Relaxed structures: Fm-3m VH2(110) on I-4 ZnAl2Te4(001)

6 cells of VH2(110) on 2 of ZnAl2Te4(001), with [1-10] along [010]; the film is strained by +1.6% and −4.2% in the plane and +1.1% along its normal. The learned potential PET-MAD placed the film on the substrate, for up to three pairs of terminations. DFT then relaxed up to 6 Å on each side of the interface, with the rest of the substrate held and the rest of the film rigid, and the same atoms of each slab alone.

The interface (16 Al, 84 H, 32 Te, 42 V and 8 Zn atoms), relaxed in r2SCAN+rVV10:
182
Lattice="0 6.006 0 -12.012 0 0 0 0 46.08" pbc="T T F"
Te -10.575 1.532 6.808
Te -7.441 4.463 6.807
Te -4.665 1.63 6.972
Te -1.356 4.383 6.965
Al -3.009 0.003 8.014
Zn -9.013 3.003 8.287
Al -11.75 0.001 8.418
Al -6.274 6.001 8.421
Zn -3.006 3.006 8.552
Te -1.563 1.28 10.051
Te -7.636 1.472 10.089
Te -10.383 4.535 10.088
Te -4.441 4.733 10.053
Al -6.006 3.003 11.426
Al 0 3.003 11.426
Te -10.422 1.434 12.815
Te -4.416 1.434 12.815
Te -7.596 4.572 12.815
Te -1.59 4.572 12.815
Zn -6.006 0 14.385
Zn 0 0 14.385
Al -9.009 3.003 14.385
Al -3.003 3.003 14.385
Te -7.44 1.59 15.956
Te -1.434 1.59 15.956
Te -10.578 4.416 15.956
Te -4.572 4.416 15.956
Al -9.009 0 17.344
Al -3.003 0 17.344
Te -10.599 1.569 18.733
Te -4.593 1.569 18.733
Te -7.419 4.437 18.733
Te -1.413 4.437 18.733
Al -6.006 0 20.303
Al 0 0 20.303
Zn -9.009 3.003 20.303
Zn -3.003 3.003 20.303
Te -7.575 1.413 21.873
Te -1.569 1.413 21.873
Te -10.443 4.593 21.873
Te -4.437 4.593 21.873
Al -6.006 3.003 23.262
Al 0 3.003 23.262
Te -4.361 1.44 24.627
Te -1.655 4.546 24.598
Te -7.598 4.613 24.623
Te -10.485 1.443 24.717
Zn -0.205 0.006 26.201
Al -9.022 3.055 26.202
Zn -5.892 5.941 26.171
Al -2.938 2.973 26.288
Te -7.306 1.677 27.636
Te -10.537 4.617 27.71
Te -4.477 4.426 27.762
Te -1.547 1.459 27.941
Al -9.665 0.889 28.843
H -4.432 0.025 30.146
H -10.528 2.914 30.066
H -2.456 3.048 30.135
H -0.584 3.076 30.125
H -8.486 5.921 30.07
H -2.445 5.854 30.146
H -6.438 5.952 30.127
H -10.645 0.036 30.238
H -6.426 2.919 30.227
H -4.429 2.855 30.174
H -8.45 2.969 30.181
H -0.513 5.921 30.184
V -3.251 1.429 30.318
V -11.691 1.539 30.255
V -3.578 4.445 30.329
V -7.48 1.392 30.368
V -11.467 4.412 30.372
V -7.4 4.435 30.572
V -9.465 0.128 31.641
V -5.444 0.1 31.682
V -1.513 0.08 31.717
H -4.411 1.544 31.698
H -10.549 1.576 31.682
V -9.541 3.096 31.674
V -5.408 3.06 31.706
V -1.483 3.127 31.715
H -2.491 4.574 31.737
H -8.501 1.601 31.773
H -6.433 1.565 31.775
H -2.434 1.601 31.816
H -0.526 1.581 31.809
H -10.461 4.612 31.762
H -8.565 4.588 31.812
H -4.481 4.579 31.797
H -0.494 4.594 31.771
H -6.339 4.574 31.882
H -10.453 0.089 33.203
H -8.497 0.081 33.209
H -6.448 0.079 33.227
H -4.476 0.072 33.23
H -0.473 0.087 33.231
V -11.466 1.574 33.246
H -10.467 3.083 33.229
H -8.51 3.081 33.21
H -6.447 3.073 33.235
H -4.464 3.078 33.248
H -2.461 3.077 33.245
H -0.477 3.084 33.238
V -7.479 4.573 33.239
H -2.466 0.077 33.252
V -7.474 1.568 33.261
V -3.48 1.565 33.275
V -11.476 4.577 33.267
V -3.452 4.573 33.279
V -9.471 0.089 34.741
V -5.467 0.089 34.741
V -1.463 0.089 34.741
H -10.47 1.592 34.742
H -8.473 1.592 34.742
H -6.466 1.592 34.742
H -4.468 1.592 34.742
H -2.462 1.592 34.742
H -0.465 1.592 34.742
V -9.471 3.092 34.741
V -5.467 3.092 34.741
V -1.463 3.092 34.741
H -10.47 4.595 34.742
H -8.473 4.595 34.742
H -6.466 4.595 34.742
H -4.468 4.595 34.742
H -2.462 4.595 34.742
H -0.465 4.595 34.742
H -10.46 0.081 36.239
H -8.483 0.08 36.239
H -6.456 0.081 36.239
H -4.479 0.08 36.239
H -2.452 0.081 36.239
H -0.475 0.08 36.239
V -11.473 1.568 36.2
V -7.469 1.568 36.2
V -3.465 1.568 36.2
H -10.46 3.084 36.239
H -8.483 3.083 36.239
H -6.456 3.084 36.239
H -4.479 3.083 36.239
H -2.452 3.084 36.239
H -0.475 3.083 36.239
V -11.473 4.571 36.2
V -7.469 4.571 36.2
V -3.465 4.571 36.2
H -10.41 1.58 37.651
H -8.525 1.579 37.654
H -6.406 1.58 37.651
H -4.521 1.579 37.654
H -2.402 1.58 37.651
H -0.517 1.579 37.654
H -10.41 4.583 37.651
H -8.525 4.582 37.654
H -6.406 4.583 37.651
H -4.521 4.582 37.654
H -2.402 4.583 37.651
H -0.517 4.582 37.654
V -9.465 0.092 37.83
V -5.461 0.092 37.83
V -1.457 0.092 37.83
V -9.465 3.095 37.83
V -5.461 3.095 37.83
V -1.457 3.095 37.83
V -11.468 1.212 38.936
V -7.464 1.212 38.936
V -3.46 1.212 38.936
V -11.468 4.215 38.936
V -7.464 4.215 38.936
V -3.46 4.215 38.936
H -10.449 2.793 39.343
H -8.475 2.794 39.344
H -6.445 2.793 39.343
H -4.471 2.794 39.344
H -2.441 2.793 39.343
H -0.467 2.794 39.344
H -10.449 5.796 39.343
H -8.475 5.797 39.344
H -6.445 5.796 39.343
H -4.471 5.797 39.344
H -2.441 5.796 39.343
H -0.467 5.797 39.344

The slab of I-4 ZnAl2Te4(001) alone (16 Al, 32 Te and 8 Zn atoms), relaxed in r2SCAN+rVV10:
56
Lattice="0 6.006 0 -12.012 0 0 0 0 34.56" pbc="T T F"
Te -10.575 1.532 6.76
Te -7.441 4.463 6.759
Te -4.665 1.63 6.924
Te -1.356 4.383 6.918
Al -3.009 0.003 7.966
Zn -9.013 3.003 8.239
Al -11.75 0.001 8.37
Al -6.274 6.001 8.373
Zn -3.006 3.006 8.504
Te -1.563 1.28 10.003
Te -7.636 1.472 10.041
Te -10.383 4.535 10.04
Te -4.441 4.733 10.005
Al -6.006 3.003 11.379
Al 0 3.003 11.379
Te -10.422 1.434 12.768
Te -4.416 1.434 12.768
Te -7.596 4.572 12.768
Te -1.59 4.572 12.768
Zn -6.006 0 14.338
Zn 0 0 14.338
Al -9.009 3.003 14.338
Al -3.003 3.003 14.338
Te -7.44 1.59 15.908
Te -1.434 1.59 15.908
Te -10.578 4.416 15.908
Te -4.572 4.416 15.908
Al -9.009 0 17.297
Al -3.003 0 17.297
Te -10.599 1.569 18.685
Te -4.593 1.569 18.685
Te -7.419 4.437 18.685
Te -1.413 4.437 18.685
Al -6.006 0 20.256
Al 0 0 20.256
Zn -9.009 3.003 20.256
Zn -3.003 3.003 20.256
Te -7.575 1.413 21.826
Te -1.569 1.413 21.826
Te -10.443 4.593 21.826
Te -4.437 4.593 21.826
Al -6.006 3.003 23.214
Al 0 3.003 23.214
Te -10.268 1.51 24.483
Te -1.708 4.514 24.471
Te -7.492 4.699 24.612
Te -4.492 1.359 24.661
Al -2.924 2.86 26.119
Al -9.024 3.24 26.098
Zn -5.929 5.924 26.392
Al -10.609 0.877 27.029
Zn -1.48 5.185 27.025
Te -8.028 1.494 27.749
Te -10.823 4.427 27.706
Te -1.131 1.596 27.794
Te -4.068 4.489 27.8

The strained slab of Fm-3m VH2(110) alone (84 H and 42 V atoms), relaxed in r2SCAN+rVV10:
126
Lattice="0 6.006 0 -12.012 0 0 0 0 22.4" pbc="T T F"
H -10.253 0.077 6.563
H -8.221 0.077 6.564
H -6.249 0.077 6.563
H -4.217 0.077 6.564
H -2.245 0.077 6.563
H -0.213 0.077 6.564
H -10.253 3.08 6.563
H -8.221 3.08 6.564
H -6.249 3.08 6.563
H -4.217 3.08 6.564
H -2.245 3.08 6.563
H -0.213 3.08 6.564
V -11.239 1.579 6.951
V -7.235 1.579 6.951
V -3.231 1.579 6.951
V -11.239 4.582 6.951
V -7.235 4.582 6.951
V -3.231 4.582 6.951
V -9.237 0.072 8.118
V -5.233 0.072 8.118
V -1.229 0.072 8.118
V -9.237 3.075 8.118
V -5.233 3.075 8.118
V -1.229 3.075 8.118
H -10.186 1.572 8.268
H -8.288 1.572 8.268
H -6.182 1.572 8.268
H -4.284 1.572 8.268
H -2.178 1.572 8.268
H -0.28 1.572 8.268
H -10.186 4.574 8.268
H -8.288 4.574 8.268
H -6.182 4.574 8.268
H -4.284 4.574 8.268
H -2.178 4.574 8.268
H -0.28 4.574 8.268
H -10.213 0.065 9.676
H -8.26 0.065 9.676
H -6.209 0.065 9.676
H -4.256 0.065 9.676
H -2.205 0.065 9.676
H -0.252 0.065 9.676
V -11.239 1.562 9.711
V -7.234 1.562 9.711
V -3.231 1.562 9.711
H -10.213 3.068 9.676
H -8.26 3.068 9.676
H -6.209 3.068 9.676
H -4.256 3.068 9.676
H -2.205 3.068 9.676
H -0.252 3.068 9.676
V -11.239 4.564 9.711
V -7.234 4.564 9.711
V -3.231 4.564 9.711
V -9.237 0.077 11.203
V -5.233 0.077 11.203
V -1.229 0.077 11.203
H -10.236 1.579 11.204
H -8.239 1.579 11.203
H -6.232 1.579 11.204
H -4.234 1.579 11.203
H -2.228 1.579 11.204
H -0.231 1.579 11.203
V -9.237 3.08 11.203
V -5.233 3.08 11.203
V -1.229 3.08 11.203
H -10.236 4.582 11.204
H -8.239 4.582 11.203
H -6.232 4.582 11.204
H -4.234 4.582 11.203
H -2.228 4.582 11.204
H -0.231 4.582 11.203
H -10.226 0.068 12.701
H -8.249 0.068 12.7
H -6.222 0.068 12.701
H -4.245 0.068 12.7
H -2.218 0.068 12.701
H -0.241 0.068 12.7
V -11.239 1.556 12.661
V -7.235 1.556 12.661
V -3.231 1.556 12.661
H -10.226 3.071 12.701
H -8.249 3.071 12.7
H -6.222 3.071 12.701
H -4.245 3.071 12.7
H -2.218 3.071 12.701
H -0.241 3.071 12.7
V -11.239 4.559 12.661
V -7.235 4.559 12.661
V -3.231 4.559 12.661
H -10.176 1.567 14.112
H -8.291 1.566 14.115
H -6.172 1.567 14.112
H -4.287 1.566 14.115
H -2.168 1.567 14.112
H -0.283 1.566 14.115
H -10.176 4.57 14.112
H -8.291 4.569 14.115
H -6.172 4.57 14.112
H -4.287 4.569 14.115
H -2.168 4.57 14.112
H -0.283 4.569 14.115
V -9.231 0.079 14.291
V -5.227 0.079 14.291
V -1.223 0.079 14.291
V -9.231 3.082 14.291
V -5.227 3.082 14.291
V -1.223 3.082 14.291
V -11.234 1.2 15.398
V -7.23 1.2 15.398
V -3.226 1.2 15.398
V -11.234 4.203 15.398
V -7.23 4.203 15.398
V -3.226 4.203 15.398
H -10.215 2.781 15.804
H -8.241 2.781 15.806
H -6.211 2.781 15.804
H -4.237 2.781 15.806
H -2.207 2.781 15.804
H -0.233 2.781 15.806
H -10.215 5.784 15.804
H -8.241 5.785 15.806
H -6.211 5.784 15.804
H -4.237 5.785 15.806
H -2.207 5.784 15.804
H -0.233 5.785 15.806
